Relaxed surfaces of LiAgF4 (C2/c)

Miller indices refer to the conventional cell with roughly a = 10.7 Å, b = 5.8 Å, c = 4.8 Å, beta = 112.6°. A slab's termination, or an adsorbate's site, needn't be the most stable one. Unless it was free, the lattice is the bulk crystal's, which may come from another functional.

A (101) slab (14 Ag, 56 F and 14 Li atoms), relaxed in r2SCAN+rVV10:
84
Lattice="5.7778 0 0 0 13.4075 0 0 0 28.5778" pbc="T T F"
F 2.08 6.174 7.175
F 0.809 12.877 7.175
F 1.772 3.865 8.507
F 1.117 10.568 8.507
Ag 1.306 5.703 8.806
Ag 1.583 12.407 8.806
F 5.176 1.305 8.952
Li 1.066 2.248 9.019
F 3.491 8.008 8.952
Li 1.823 8.951 9.019
F 2.189 0.81 9.11
F 0.7 7.513 9.11
F 3.536 5.73 10.391
F 5.13 12.434 10.391
F 0.436 5.278 10.499
F 2.453 11.982 10.499
Ag 4.379 0.803 10.617
Ag 4.288 7.506 10.617
F 3.616 2.573 10.822
F 0.582 2.675 10.84
Li 4.621 4.186 10.815
F 5.051 9.277 10.822
F 2.307 9.379 10.84
Li 4.046 10.89 10.815
F 3.54 0.347 12.305
F 0.797 0.515 12.325
F 5.127 7.051 12.305
F 2.091 7.219 12.325
Li 0.924 5.671 12.409
Li 1.965 12.375 12.409
Ag 1.464 2.31 12.513
Ag 1.425 9.014 12.513
F 5.153 4.352 12.601
F 3.513 11.056 12.601
F 2.122 4.116 12.677
F 0.767 10.82 12.677
F 5.048 2.17 14.082
F 3.619 8.874 14.082
F 2.339 1.947 14.195
F 0.549 8.65 14.195
Li 3.895 0.594 14.289
Ag 4.333 3.946 14.289
Li 4.771 7.298 14.289
Ag 4.333 10.65 14.289
F 0.549 5.945 14.383
F 2.339 12.649 14.383
F 3.619 5.721 14.496
F 5.048 12.425 14.496
F 0.767 3.776 15.901
F 2.122 10.48 15.901
F 3.513 3.539 15.977
F 5.153 10.243 15.977
Ag 1.425 5.581 16.065
Ag 1.464 12.285 16.065
Li 1.965 2.22 16.168
Li 0.924 8.924 16.168
F 0.797 0.673 16.253
F 3.54 0.84 16.272
F 2.091 7.377 16.253
F 5.127 7.544 16.272
F 2.307 5.216 17.738
F 0.582 11.92 17.738
Li 4.046 3.705 17.763
F 5.051 5.319 17.756
Li 4.621 10.409 17.763
F 3.616 12.023 17.756
Ag 4.379 0.385 17.961
Ag 4.288 7.089 17.961
F 2.453 2.614 18.078
F 0.436 9.318 18.078
F 5.13 2.161 18.187
F 3.536 8.865 18.187
F 2.189 0.378 19.468
F 0.7 7.082 19.468
Li 1.823 5.644 19.559
F 3.491 6.587 19.625
Li 1.066 12.348 19.559
F 5.176 13.291 19.625
Ag 1.583 2.188 19.772
Ag 1.306 8.892 19.772
F 1.117 4.027 20.071
F 1.772 10.731 20.071
F 0.809 1.718 21.402
F 2.08 8.422 21.402

A (111) slab (8 Ag, 32 F and 8 Li atoms), relaxed in r2SCAN+rVV10:
48
Lattice="6.1166 0 0 -1.0932 7.4609 0 0 0 27.3326" pbc="T T F"
F 4.648 7.055 7.267
F -0.031 2.281 8.132
F 2.349 6.531 8.545
F -0.2 4.895 8.904
Li 1.652 1.653 9.022
F 3.566 1.866 9.038
Ag 4.787 3.357 9.031
Ag 4.127 7.068 9.063
Li 1.593 5.074 9.423
F 0.888 0.12 9.659
F 3.484 4.484 9.914
F 1.277 3.083 10.246
F 3.668 7.036 10.966
F 1.425 5.601 11.22
F 5.166 2.443 11.55
F 2.395 0.868 11.949
Li 3.334 5.251 11.872
Ag 0.8 3.035 12.116
Ag 0.196 6.762 12.157
F 5.209 5.197 12.344
Li 4.32 0.842 12.358
F 2.556 3.616 12.656
F 0.077 0.437 13.13
F 2.803 6.484 13.346
F 0.352 2.987 13.986
F 4.171 1.573 14.202
F 0.599 5.855 14.677
Li -0.072 1.168 14.974
F 4.062 4.274 14.989
Ag 2.959 2.709 15.175
Ag 2.355 6.436 15.216
F 1.854 1.142 15.383
Li -0.179 4.219 15.461
F 4.105 7.028 15.783
F 1.73 3.869 16.113
F 5.603 2.435 16.366
F 1.878 6.387 17.086
F -0.33 4.987 17.419
F 3.361 1.89 17.674
Li 1.562 4.397 17.909
F 0.682 0.144 18.295
Li 2.597 0.357 18.311
Ag 5.145 2.403 18.269
Ag 4.485 6.114 18.301
F 3.355 4.575 18.429
F 0.806 2.94 18.788
F 3.186 7.19 19.201
F 4.623 2.416 20.066
